Relaxed structures from a DFT study of one H2O molecule in hydrogenated amorphous silicon, with 10% H (modelled as H12Si108)

They can include metastable forms, forms that only their symmetry keeps from distorting, and reference structures, such as a clean host or a free molecule. Many lattices were held, and may come from another functional. Learned potentials proposed many of the starting structures, and made any amorphous part.

A cell of the film with one added H2O (14 H, 1 O and 108 Si atoms), relaxed in r2SCAN+rVV10:
123
Lattice="13.5812 -0.2064 0.2481 -0.2071 13.0532 -0.1402 0.2477 -0.1381 13.3765" pbc="T T T"
Si 1.199 11.139 0.064
Si 12.273 0.321 0.299
Si 8.428 11.326 0.593
Si 2.21 7.198 0.675
Si 4.829 9.899 0.801
H 5.817 4.331 0.907
H 10.29 5.19 0.953
Si 3.283 11.668 1.1
Si 4.098 0.872 1.203
H 2.225 3.428 1.183
Si 10.466 12.14 1.394
Si 8.202 2.118 1.798
Si 0.067 1.045 1.854
Si 2.172 2.1 1.877
Si 7.702 8.328 2.003
Si 11.751 8.55 2.036
Si 6.765 10.568 2.039
Si 3.94 8.145 2.068
Si 0.233 11.806 2.114
Si 6.001 4.719 2.343
Si 0.391 7.611 2.296
Si 10.027 5.275 2.426
Si 6.004 1.288 2.591
H 2.706 6.127 2.679
Si 11.725 10.773 2.822
Si 9.878 0.799 2.861
Si 5.873 6.993 2.864
Si 9.809 7.56 2.945
Si 8.137 4.101 3.086
Si 2.188 11.155 3.125
H 3.861 5.167 3.273
Si 11.974 1.82 3.486
O 3.037 5.685 3.514
Si 2.159 8.831 3.472
Si 6.27 12.307 3.564
Si 11.714 4.16 3.691
Si 5.01 3.109 3.851
Si 2.687 2.708 4.062
Si 13.462 5.676 4.085
Si 8.406 12.674 4.351
Si 1.822 4.823 4.601
Si 11.483 11.506 5.037
Si 9.533 8.311 5.129
Si 2.755 12.102 5.13
Si 5.921 6.489 5.226
Si 9.274 10.684 5.368
Si 8.534 4.467 5.459
Si 5.06 11.876 5.517
Si 12.054 0.761 5.578
Si 2.308 1.2 5.773
Si 10.705 3.917 5.8
Si 2.536 8.617 5.816
Si 5.435 4.175 5.934
Si 8.067 6.666 6.12
Si 12.862 6.673 6.135
Si 8.334 0.955 6.38
Si 11.502 8.472 6.428
Si 12.856 10.428 6.519
Si 4.683 7.931 6.587
Si 1.667 10.666 6.571
Si 0.228 1.559 6.739
Si 5.737 9.962 6.666
Si 10.422 1.852 6.81
Si 7.267 3.034 6.827
Si 2.043 5.273 6.86
Si 1.137 7.39 7.154
Si 7.947 10.343 7.303
Si 0.257 3.844 7.398
Si 11.951 4.974 7.379
Si 5.189 -0.15 7.79
Si 3.405 1.264 7.797
Si 4.091 4.71 7.822
Si 8.126 12.516 8.045
Si 7.592 6.561 8.465
Si 12.187 11.482 8.493
Si 5.153 6.68 8.643
Si 4.674 10.743 8.608
Si 10.855 8.173 8.665
Si 2.339 10.731 8.833
Si 8.563 8.667 8.893
Si 13.663 0.314 9.142
Si 10.175 12.558 9.071
Si 10.596 1.892 9.199
Si 7.076 2.802 9.189
Si 3.103 3.076 9.16
Si 1.023 8.741 9.166
Si 6.699 0.534 9.383
Si 11.221 5.985 9.374
Si 2.257 0.084 9.505
H 5.945 3.616 9.728
Si 12.412 9.504 9.722
Si 0.651 3.885 9.79
Si 9.071 5.406 10.085
Si 12.587 2.019 10.376
Si 8.95 3.076 10.504
Si 5.75 10.503 10.716
H 0.351 12.422 10.711
Si 13.005 5.6 10.865
Si 8.035 9.65 10.931
Si 1.153 7.374 11.047
Si 9.684 11.401 11.023
Si 3.078 1.771 11.099
Si 4.756 6.851 11.064
H 8.804 6.184 11.34
Si 6.171 12.722 11.37
H 6.025 6.226 11.565
Si 11.68 10.249 11.775
Si 1.804 3.651 11.853
Si 2.79 5.844 11.971
Si 4.452 9.038 12.008
H 12.461 5.094 12.162
Si 13.437 11.697 12.264
Si 8.537 -0.251 12.449
Si 4.936 1.278 12.402
H 5.763 2.529 12.449
H 11.398 7.206 12.521
Si 11.616 2 12.586
Si 2.081 8.897 12.631
Si 9.229 1.988 12.74
H 0.885 3.672 13.038
Si 11.086 8.5 13.195
Si 8.741 8.939 13.154
H 12.082 3.229 13.294

A cell of the film with one added H2O (14 H, 1 O and 108 Si atoms), relaxed in r2SCAN+rVV10:
123
Lattice="13.5812 -0.2064 0.2481 -0.2071 13.0532 -0.1402 0.2477 -0.1381 13.3765" pbc="T T T"
Si 1.187 11.137 0.08
Si 12.276 0.339 0.351
Si 8.405 11.314 0.628
H 12.757 4.103 0.685
Si 2.159 7.146 0.715
H 5.913 4.342 0.898
Si 4.777 9.828 0.868
H 0.593 4.431 1.032
H 10.42 5.159 1.02
H 2.204 3.397 1.066
Si 3.276 11.655 1.117
Si 4.071 0.872 1.242
O 13.279 4.597 1.342
Si 10.46 12.133 1.414
Si 8.189 2.11 1.849
Si 0.073 1.072 1.909
Si 2.17 2.162 1.924
Si 7.684 8.286 2.025
Si 3.872 8.023 2.107
Si 11.761 8.547 2.06
Si 6.738 10.52 2.055
Si 0.226 11.819 2.129
Si 6.029 4.719 2.346
Si 0.353 7.572 2.331
Si 10.127 5.256 2.487
Si 5.993 1.284 2.618
Si 11.724 10.773 2.837
Si 9.889 0.801 2.874
Si 5.828 6.955 2.864
Si 9.82 7.541 2.944
Si 8.186 4.129 3.08
Si 2.175 11.151 3.138
Si 11.972 1.841 3.533
Si 2.125 8.814 3.473
Si 6.267 12.286 3.548
Si 4.992 3.152 3.786
Si 11.828 4.187 3.791
Si 0.047 5.878 3.936
Si 2.679 3.025 4.042
Si 8.411 12.633 4.322
Si 2.312 5.339 4.444
Si 9.569 8.288 5.127
Si 11.496 11.512 5.055
Si 2.73 12.19 5.108
Si 5.905 6.497 5.202
Si 9.292 10.653 5.341
Si 8.562 4.476 5.461
Si 5.032 11.856 5.477
Si 12.077 0.77 5.614
Si 2.352 1.369 5.705
Si 2.51 8.617 5.795
Si 10.729 3.928 5.855
Si 5.423 4.202 5.883
Si 8.053 6.677 6.105
Si 12.904 6.674 6.189
Si 8.341 0.921 6.338
Si 4.659 7.933 6.537
Si 11.515 8.454 6.464
Si 12.857 10.423 6.535
Si 1.672 10.7 6.537
Si 5.711 9.947 6.636
Si 7.242 2.996 6.731
Si 0.271 1.598 6.763
Si 10.41 1.852 6.816
Si 2.017 5.252 6.802
Si 1.172 7.401 7.213
Si 7.932 10.285 7.249
Si 0.31 3.858 7.548
Si 11.98 4.984 7.453
Si 5.01 12.785 7.647
Si 3.493 1.246 7.726
Si 4.089 4.83 7.76
Si 8.138 12.442 7.974
Si 7.562 6.585 8.448
Si 12.185 11.495 8.507
Si 5.146 6.752 8.631
Si 4.671 10.664 8.631
Si 10.815 8.204 8.684
Si 2.338 10.77 8.803
Si 8.529 8.678 8.903
Si 13.645 0.343 9.139
Si 7.155 2.619 9.064
Si 4.123 2.96 9.113
Si 10.142 12.523 9.07
Si 10.464 1.858 9.198
Si 0.979 8.792 9.181
Si 2.276 0.142 9.432
Si 6.739 0.393 9.375
Si 11.14 6.014 9.393
H 5.742 3.245 9.55
Si 12.375 9.53 9.749
Si 0.264 3.996 9.881
Si 8.987 5.424 10.088
Si 12.435 1.966 10.398
Si 8.851 3.096 10.562
H 0.377 12.474 10.745
Si 5.721 10.465 10.76
Si 3.226 1.793 10.953
Si 12.824 5.719 11.012
Si 4.698 6.87 11.045
Si 8.015 9.633 10.962
Si 9.651 11.397 11.035
Si 1.071 7.432 11.074
H 8.725 6.19 11.35
Si 6.144 12.687 11.392
Si 1.904 3.649 11.502
H 5.939 6.185 11.54
Si 11.665 10.297 11.802
Si 2.709 5.885 11.915
Si 4.408 9.024 12.057
H 12.245 5.277 12.311
Si 13.437 11.734 12.281
Si 8.291 12.773 12.334
Si 4.942 1.27 12.445
H 5.786 2.51 12.466
H 11.386 7.277 12.522
Si 11.508 1.925 12.589
H 0.992 3.303 12.632
Si 2.043 8.874 12.696
Si 9.142 1.96 12.791
H 11.929 3.246 13.142
Si 11.083 8.55 13.233
Si 8.731 8.93 13.186

A cell of the film with one added H2O (14 H, 1 O and 108 Si atoms), relaxed in r2SCAN+rVV10:
123
Lattice="13.5812 -0.2064 0.2481 -0.2071 13.0532 -0.1402 0.2477 -0.1381 13.3765" pbc="T T T"
O 3.932 4.399 0.092
H 4.901 4.467 0.119
Si 1.178 11.142 0.065
Si 12.261 0.331 0.352
Si 8.392 11.313 0.616
Si 2.119 7.17 0.65
Si 4.762 9.824 0.853
H 6.297 4.314 0.979
H 3.641 4.666 0.98
H 10.416 5.132 1.03
H 1.96 3.36 1.104
Si 3.266 11.663 1.104
Si 4.047 0.891 1.229
Si 10.45 12.114 1.404
Si 0.05 1.008 1.93
Si 2.108 2.136 1.937
Si 8.196 2.098 1.858
Si 7.682 8.284 2.009
Si 6.726 10.515 2.043
Si 3.857 7.993 2.063
Si 11.74 8.535 2.05
Si 0.209 11.768 2.125
Si 0.34 7.574 2.303
Si 6.158 4.712 2.426
Si 10.142 5.242 2.499
Si 5.987 1.273 2.6
Si 5.832 6.953 2.84
Si 11.702 10.75 2.836
Si 9.883 0.774 2.873
Si 9.809 7.526 2.94
Si 2.174 11.134 3.124
Si 8.262 4.075 3.172
Si 11.96 1.806 3.533
Si 2.132 8.791 3.452
Si 6.26 12.28 3.539
Si 5.004 3.132 3.776
Si 11.841 4.158 3.788
Si 0.075 5.851 3.893
Si 2.685 3.009 4.035
Si 8.399 12.629 4.326
Si 2.332 5.327 4.425
Si 9.568 8.291 5.119
Si 11.492 11.503 5.052
Si 2.726 12.187 5.091
Si 5.908 6.494 5.184
Si 9.286 10.652 5.34
Si 8.607 4.475 5.521
Si 5.027 11.857 5.468
Si 12.081 0.758 5.621
Si 2.359 1.366 5.71
Si 2.514 8.619 5.778
Si 10.772 3.916 5.874
Si 5.435 4.195 5.873
Si 8.055 6.681 6.097
Si 12.909 6.662 6.149
Si 8.345 0.926 6.34
Si 11.522 8.446 6.446
Si 4.662 7.932 6.521
Si 12.857 10.42 6.532
Si 1.672 10.702 6.524
Si 5.707 9.949 6.628
Si 0.276 1.598 6.765
Si 10.42 1.841 6.827
Si 7.251 3.001 6.752
Si 2.03 5.258 6.786
Si 1.168 7.404 7.185
Si 7.927 10.288 7.246
Si 0.336 3.857 7.549
Si 12.015 4.987 7.456
Si 5.011 12.786 7.639
Si 3.495 1.244 7.734
Si 4.098 4.831 7.746
Si 8.135 12.445 7.973
Si 7.557 6.592 8.438
Si 12.18 11.508 8.499
Si 5.144 6.758 8.617
Si 4.666 10.665 8.623
Si 10.816 8.202 8.665
Si 2.331 10.783 8.793
Si 8.531 8.679 8.892
Si 13.636 0.357 9.15
Si 7.141 2.616 9.085
Si 4.095 2.972 9.119
Si 0.962 8.809 9.147
Si 10.136 12.526 9.07
Si 10.46 1.857 9.214
Si 2.269 0.16 9.443
Si 6.733 0.388 9.376
Si 11.145 6.015 9.385
H 5.718 3.232 9.563
Si 12.364 9.54 9.73
Si 0.26 4.002 9.878
Si 8.987 5.424 10.07
Si 12.427 1.985 10.421
Si 8.847 3.101 10.571
Si 5.727 10.464 10.746
H 0.362 12.483 10.74
Si 8.017 9.634 10.949
Si 3.189 1.831 10.979
Si 12.828 5.73 11.004
Si 4.684 6.877 11.023
Si 1.076 7.449 11.025
Si 9.647 11.4 11.035
H 8.732 6.201 11.328
Si 6.135 12.679 11.392
Si 1.858 3.688 11.533
H 5.923 6.185 11.521
Si 11.662 10.293 11.791
Si 2.7 5.896 11.878
Si 4.405 9.029 12.035
H 12.283 5.278 12.317
Si 13.425 11.739 12.276
Si 8.293 12.788 12.331
Si 4.936 1.27 12.43
H 5.862 2.449 12.426
H 11.373 7.271 12.51
Si 11.55 1.985 12.644
Si 2.034 8.901 12.643
H 0.95 3.457 12.699
Si 9.172 1.975 12.807
Si 11.074 8.546 13.22
Si 8.725 8.93 13.172
H 12.042 3.245 13.277

A cell of the film with one added H2O (14 H, 1 O and 108 Si atoms), relaxed in r2SCAN+rVV10:
123
Lattice="13.5812 -0.2064 0.2481 -0.2071 13.0532 -0.1402 0.2477 -0.1381 13.3765" pbc="T T T"
Si 1.256 11.142 0.079
Si 12.337 0.339 0.351
Si 8.466 11.326 0.632
H 8.021 5.024 0.652
Si 2.231 7.148 0.678
Si 4.844 9.836 0.867
H 5.918 4.269 0.964
H 2.239 3.419 1.083
H 10.534 5.151 1.061
Si 3.343 11.664 1.119
Si 4.132 0.884 1.251
Si 10.524 12.133 1.416
Si 0.147 1.062 1.905
Si 8.254 2.108 1.855
Si 2.23 2.182 1.924
Si 7.737 8.281 2.007
Si 3.934 8.018 2.086
Si 11.82 8.552 2.052
Si 6.805 10.521 2.066
Si 0.294 11.814 2.13
Si 0.421 7.577 2.298
Si 6.057 4.696 2.394
Si 10.197 5.255 2.52
Si 6.057 1.282 2.628
Si 11.789 10.774 2.84
Si 9.956 0.801 2.877
Si 5.884 6.947 2.851
Si 9.878 7.547 2.936
Si 8.246 4.114 3.108
Si 2.244 11.15 3.138
Si 12.043 1.825 3.528
Si 2.196 8.807 3.461
Si 6.336 12.289 3.555
Si 5.056 3.127 3.836
Si 11.902 4.17 3.793
Si 0.143 5.862 3.89
Si 2.741 3.015 4.054
Si 8.476 12.65 4.332
Si 2.4 5.336 4.438
Si 9.635 8.313 5.111
Si 11.566 11.521 5.057
Si 2.801 12.195 5.107
Si 5.962 6.505 5.189
Si 9.361 10.672 5.343
Si 8.646 4.498 5.478
Si 5.103 11.873 5.486
Si 12.149 0.778 5.622
Si 2.418 1.369 5.723
Si 2.581 8.627 5.787
Si 10.812 3.929 5.862
Si 5.497 4.211 5.909
Si 8.115 6.705 6.074
Si 12.984 6.682 6.137
Si 8.411 0.943 6.349
Si 11.59 8.46 6.441
Si 4.73 7.948 6.53
Si 12.927 10.434 6.537
Si 1.742 10.709 6.535
Si 5.781 9.963 6.643
Si 0.339 1.6 6.778
Si 10.486 1.858 6.831
Si 7.325 3.023 6.758
Si 2.098 5.263 6.797
Si 1.236 7.407 7.193
Si 8.004 10.302 7.251
Si 12.095 4.992 7.422
Si 0.408 3.86 7.554
Si 3.559 1.261 7.748
Si 5.083 12.809 7.655
Si 4.16 4.846 7.774
Si 8.209 12.458 7.979
Si 7.632 6.608 8.405
Si 12.251 11.512 8.509
Si 5.22 6.772 8.624
Si 4.741 10.687 8.637
Si 10.892 8.211 8.662
Si 2.405 10.785 8.802
Si 8.604 8.689 8.894
Si 7.229 2.642 9.093
Si 4.163 2.982 9.14
Si 10.21 12.544 9.078
Si 13.702 0.361 9.163
Si 10.527 1.883 9.222
Si 1.044 8.803 9.163
Si 11.243 6.017 9.343
Si 6.815 0.413 9.382
Si 2.335 0.161 9.451
H 5.79 3.238 9.563
Si 12.441 9.539 9.738
Si 0.344 4.006 9.889
Si 9.082 5.452 10.003
Si 12.498 1.995 10.432
Si 8.918 3.145 10.59
H 0.436 12.468 10.747
Si 5.796 10.491 10.762
Si 3.26 1.819 10.993
Si 12.896 5.73 10.999
Si 4.79 6.893 11.037
Si 8.083 9.645 10.954
Si 9.717 11.409 11.039
Si 1.144 7.447 11.056
H 8.878 6.368 11.162
Si 6.221 12.713 11.401
H 6.028 6.208 11.532
Si 1.944 3.687 11.557
Si 11.728 10.294 11.793
Si 2.795 5.907 11.887
Si 4.485 9.043 12.051
H 12.322 5.282 12.302
Si 13.497 11.731 12.285
Si 8.582 -0.254 12.484
Si 5.005 1.286 12.454
H 5.844 2.531 12.481
H 11.422 7.273 12.529
Si 11.619 1.995 12.653
H 1.022 3.475 12.716
Si 2.119 8.889 12.678
Si 9.24 1.993 12.808
H 9.127 5.677 13.032
O 8.218 5.38 13.194
Si 11.131 8.558 13.229
Si 8.779 8.945 13.184
H 12.119 3.251 13.288

A cell of the film with one added H2O (14 H, 1 O and 108 Si atoms), relaxed in r2SCAN+rVV10:
123
Lattice="13.5812 -0.2064 0.2481 -0.2071 13.0532 -0.1402 0.2477 -0.1381 13.3765" pbc="T T T"
Si 1.132 11.179 0.053
Si 12.218 0.381 0.327
Si 8.347 11.356 0.605
H 12.708 4.142 0.671
Si 2.1 7.186 0.689
Si 4.72 9.866 0.845
H 5.856 4.383 0.875
H 2.162 3.432 1.041
H 0.56 4.419 0.984
H 10.375 5.199 1
Si 3.22 11.693 1.093
Si 4.016 0.909 1.22
O 13.253 4.589 1.341
Si 10.402 12.174 1.39
Si 8.133 2.151 1.825
Si 0.016 1.113 1.884
Si 2.116 2.199 1.901
Si 7.626 8.326 2.003
Si 11.703 8.588 2.037
Si 6.681 10.56 2.033
Si 3.813 8.062 2.083
Si 0.169 11.859 2.102
Si 5.974 4.76 2.323
Si 0.296 7.612 2.307
Si 10.074 5.295 2.467
Si 5.937 1.324 2.595
Si 5.77 6.995 2.841
Si 11.666 10.814 2.813
Si 9.832 0.841 2.851
Si 9.763 7.58 2.922
Si 8.131 4.169 3.057
Si 2.118 11.191 3.113
Si 2.067 8.854 3.449
Si 11.915 1.88 3.51
Si 6.209 12.326 3.525
Si 4.936 3.192 3.763
Si 11.773 4.225 3.773
Si -0.01 5.918 3.911
Si 2.622 3.066 4.018
Si 8.353 12.673 4.299
Si 2.256 5.381 4.419
Si 11.438 11.553 5.031
Si 9.511 8.329 5.105
Si 2.672 12.231 5.083
Si 5.847 6.537 5.179
Si 9.235 10.693 5.317
Si 8.505 4.517 5.438
Si 4.974 11.896 5.453
Si 12.02 0.81 5.591
Si 2.295 1.411 5.681
Si 10.672 3.969 5.835
Si 2.452 8.658 5.77
Si 5.365 4.242 5.86
Si 7.995 6.717 6.083
Si 12.846 6.715 6.164
Si 8.284 0.962 6.315
Si 11.457 8.495 6.441
Si 4.6 7.973 6.513
Si 12.798 10.463 6.512
Si 1.613 10.741 6.513
Si 5.653 9.988 6.612
Si 0.214 1.639 6.739
Si 7.184 3.037 6.707
Si 10.353 1.892 6.793
Si 1.96 5.294 6.777
Si 1.113 7.443 7.188
Si 7.875 10.325 7.226
Si 11.923 5.026 7.431
Si 0.253 3.9 7.522
Si 4.953 12.826 7.623
Si 3.437 1.288 7.701
Si 4.031 4.871 7.737
Si 8.08 12.483 7.951
Si 7.504 6.626 8.425
Si 12.128 11.537 8.483
Si 5.087 6.793 8.608
Si 4.614 10.705 8.608
Si 10.759 8.245 8.662
Si 2.281 10.812 8.778
Si 8.472 8.719 8.88
Si 7.098 2.661 9.041
Si 10.084 12.565 9.047
Si 13.587 0.384 9.116
Si 4.069 3 9.09
Si 10.406 1.899 9.175
Si 0.921 8.834 9.155
Si 2.219 0.184 9.407
Si 6.68 0.435 9.351
Si 11.085 6.055 9.372
H 5.687 3.289 9.528
Si 12.318 9.573 9.727
Si 0.208 4.038 9.854
Si 8.93 5.465 10.065
Si 12.378 2.009 10.374
Si 8.794 3.138 10.539
Si 5.664 10.507 10.737
H 0.312 12.515 10.717
Si 3.171 1.831 10.928
Si 7.958 9.675 10.939
Si 12.771 5.76 10.988
Si 4.642 6.911 11.022
Si 1.019 7.473 11.046
Si 9.593 11.438 11.013
H 8.668 6.231 11.328
Si 6.087 12.729 11.369
Si 1.85 3.689 11.473
H 5.884 6.228 11.517
Si 11.607 10.338 11.78
Si 2.655 5.924 11.89
Si 4.351 9.065 12.033
H 12.199 5.317 12.29
Si 13.38 11.776 12.257
Si 4.885 1.309 12.423
H 5.728 2.551 12.445
Si 8.441 -0.238 12.451
H 11.328 7.319 12.498
Si 11.453 1.968 12.566
H 0.935 3.345 12.599
Si 1.987 8.915 12.67
Si 9.086 2.003 12.768
H 11.876 3.288 13.122
Si 11.024 8.591 13.21
Si 8.672 8.971 13.163

A cell of the film with one added H2O (14 H, 1 O and 108 Si atoms), relaxed in r2SCAN+rVV10:
123
Lattice="13.2892 -0.4095 0.0703 -0.408 13.0607 -0.1195 0.0644 -0.1199 13.4596" pbc="T T T"
H 2.074 3.35 -0.018
Si 1.36 -0.041 0.071
Si 9.847 10.531 0.346
Si 10.58 8.279 0.407
Si 4.289 8.378 0.393
Si 4.473 11.831 0.444
Si 6.604 12.698 0.478
Si 3.533 0.632 0.806
Si 8.884 6.642 0.782
Si 7.545 10.562 0.771
Si 9.86 2.265 0.942
Si 4.249 6.087 0.981
Si 7.504 1.942 1.158
Si 0.85 3.549 1.158
Si 12.556 4.9 1.315
Si 10.18 4.595 1.445
Si 0.341 1.322 1.718
Si 1.449 9.946 1.899
Si 3.826 10.119 1.934
Si 11.367 0.974 2.242
Si 10.692 11.674 2.212
Si 11.549 8.294 2.507
Si 7.906 7.362 2.837
Si 12.589 10.352 2.84
Si 6.348 3.15 3.014
Si 3.206 6.07 3.042
Si 12.892 6.454 3.039
Si 7.387 9.785 2.969
Si 2.077 4.031 3.083
Si 1.678 7.861 3.057
Si 3.701 0.568 3.16
Si 1.476 0.551 3.748
Si 4.038 2.802 3.687
Si 10.18 4.26 3.802
Si 5.211 10.067 3.831
Si 6.809 5.438 3.863
Si 9.121 11.214 3.932
Si 9.852 7.81 4.059
Si 11.532 2.37 4.159
Si 4.24 12.07 4.609
Si 0.4 3.476 4.725
Si 11.28 6.089 4.679
Si -0.005 11.836 4.671
Si 4.784 6.215 4.812
Si 7.318 2.158 4.997
H 2.957 11.388 5.015
Si 8.805 0.174 5.244
Si 8.323 4.276 5.238
Si 2.209 8.426 5.273
Si 4.67 8.459 5.486
Si 9.862 9.612 5.508
Si 1.406 1.679 5.842
Si 10.853 1.104 5.994
Si 3.625 2.917 6.043
Si 0.834 10.142 5.989
Si -0.085 4.989 6.416
Si 12.736 -0.252 6.552
Si 3.56 5.235 6.607
Si 1.625 6.556 6.553
Si 5.425 -0.2 6.818
Si 5.73 2.076 6.8
Si 7.966 10.034 6.823
Si 11.249 5.691 6.943
Si 11.898 9.391 6.857
Si 7.269 12.291 6.955
Si 8.984 5.185 7.321
Si 6.223 8.56 7.417
H 1.059 3.299 7.873
O 0.4 4.018 8.008
Si 1.731 10.945 7.957
Si 10.462 1.756 8.194
Si 11.94 7.492 8.201
Si 11.72 11.26 8.224
H 0.915 12.157 8.28
Si 7.418 6.667 8.411
Si 3.872 11.736 8.403
Si 9.438 10.867 8.455
Si 0.873 7.372 8.595
Si 6.804 2.707 8.844
H 0.671 4.584 8.767
Si 9.112 -0.024 8.87
Si 9.012 3.452 8.9
H 11.73 1.72 8.99
Si 3.887 5.38 8.956
Si 5.259 9.956 9.062
H 2.978 4.253 9.356
Si 6.107 4.897 9.358
H 0.8 6.236 9.59
Si 1.588 9.294 9.624
H 3.438 2.4 9.853
H 11.201 5.342 10.021
Si 10.945 6.814 10.198
Si 8.715 7.45 10.312
Si 8.904 9.791 10.412
Si 3.707 9.076 10.5
Si 12.293 11.274 10.55
Si 2.928 12.54 10.494
H 0.848 1.528 10.703
Si 6.315 1.651 10.905
Si 3.832 6.819 10.889
Si 6.686 10.447 10.865
Si 4.025 1.643 11
Si 9.414 0.04 11.21
Si 1.112 0.135 11.19
Si 9.148 3.709 11.3
Si 0.055 9.781 11.325
Si 5.804 5.707 11.504
Si 6.811 12.695 11.611
H 0.348 5.231 11.741
Si 10.251 11.222 11.67
H 9.755 4.982 11.786
H 11.894 1.964 11.904
Si 3.435 10.822 12.048
Si 10.408 1.932 12.115
Si 12.095 7.554 12.11
Si 7.568 7.003 12.351
Si 7.218 3.048 12.598
Si 0.281 6.275 12.821
Si 6.373 9.032 12.765
Si 2.653 6.764 12.934
Si 3.691 2.535 13.099
Si 1.34 10.569 13.135
Si 5.279 4.228 13.211

A cell of the film with one added H2O (14 H, 1 O and 108 Si atoms), relaxed in r2SCAN+rVV10:
123
Lattice="13.2892 -0.4095 0.0703 -0.408 13.0607 -0.1195 0.0644 -0.1199 13.4596" pbc="T T T"
Si 1.002 12.91 -0.001
Si 10.597 8.288 0.441
Si 4.321 8.381 0.428
Si 9.886 10.542 0.384
Si 4.523 11.771 0.476
Si 6.64 12.688 0.502
Si 8.911 6.644 0.819
Si 7.586 10.558 0.807
Si 3.586 0.54 0.883
Si 1.318 3.288 0.874
Si 9.899 2.296 0.966
Si 4.289 6.109 1.016
Si 7.548 1.925 1.211
Si 12.67 4.77 1.421
Si 10.261 4.62 1.465
Si 0.428 1.26 1.699
Si 1.472 9.918 1.952
Si 3.848 10.094 1.989
Si 11.442 1.006 2.221
Si 10.737 11.7 2.244
Si 11.566 8.3 2.539
Si 7.923 7.367 2.868
Si 12.608 10.351 2.88
Si 2.137 4.02 2.988
Si 12.89 6.44 3.049
Si 7.412 9.789 3.008
Si 6.382 3.14 3.055
Si 3.228 6.075 3.061
Si 1.679 7.841 3.119
Si 3.747 0.534 3.226
Si 4.076 2.786 3.699
Si 1.513 0.54 3.768
Si 10.185 4.264 3.818
Si 6.822 5.438 3.893
Si 5.239 10.056 3.88
Si 9.151 11.229 3.956
Si 9.867 7.82 4.086
Si 11.548 2.377 4.153
Si 0.426 3.502 4.651
Si 11.285 6.093 4.705
Si 0.023 11.837 4.705
Si 4.269 12.048 4.68
Si 4.794 6.198 4.847
Si 7.33 2.163 5.048
H 2.984 11.371 5.088
Si 8.82 0.182 5.27
Si 8.337 4.28 5.267
Si 2.23 8.416 5.327
Si 4.693 8.442 5.524
Si 9.889 9.623 5.535
Si 1.412 1.719 5.816
Si 10.881 1.105 5.992
Si 0.859 10.144 6.033
Si 3.613 2.906 6.05
Si -0.086 5.004 6.368
Si 12.767 -0.238 6.579
Si 3.57 5.212 6.636
Si 1.64 6.541 6.602
Si 5.719 2.079 6.833
Si 5.453 -0.2 6.878
Si 11.922 9.382 6.895
Si 7.993 10.043 6.85
Si 11.243 5.684 6.966
Si 7.304 12.302 6.996
Si 8.976 5.182 7.357
Si 6.247 8.571 7.447
O 0.408 3.968 7.962
Si 1.753 10.948 8.003
Si 10.445 1.792 8.182
Si 11.947 7.474 8.238
H 13.009 2.911 8.319
Si 11.748 11.258 8.257
H 0.924 12.15 8.33
Si 7.425 6.675 8.451
Si 9.467 10.863 8.489
Si 3.888 11.756 8.467
Si 0.876 7.348 8.641
H 0.625 4.548 8.726
Si 9.157 -0.022 8.904
Si 6.755 2.699 8.902
Si 8.964 3.452 8.942
H 11.754 1.83 8.951
Si 3.888 5.366 8.989
Si 5.273 9.959 9.093
H 2.997 4.226 9.379
Si 6.108 4.908 9.398
H 0.799 6.216 9.64
Si 1.603 9.277 9.651
H 3.34 2.43 10.033
H 11.194 5.323 10.055
Si 10.958 6.797 10.246
Si 8.729 7.448 10.353
Si 8.913 9.794 10.448
Si 3.726 9.056 10.518
Si 12.3 11.242 10.593
Si 2.944 12.546 10.567
H 0.848 1.489 10.809
Si 3.831 6.804 10.926
Si 6.696 10.45 10.897
Si 6.24 1.656 10.979
Si 9.416 0.053 11.24
Si 3.938 1.678 11.174
Si 1.121 0.084 11.253
Si 9.091 3.721 11.347
Si 0.07 9.739 11.36
Si 5.8 5.695 11.552
Si 6.805 12.704 11.634
Si 10.254 11.231 11.706
H 9.708 4.995 11.811
H 0.383 5.267 11.803
H 11.863 2.043 11.873
Si 10.388 1.959 12.133
Si 3.458 10.788 12.079
Si 12.116 7.515 12.168
Si 7.577 6.996 12.39
Si 7.188 3.032 12.668
Si 6.4 9.033 12.796
Si 0.295 6.261 12.931
H 0.789 3.451 12.982
Si 2.665 6.779 12.98
Si 1.378 10.477 13.171
Si 3.567 2.535 13.324
Si 5.238 4.207 13.256
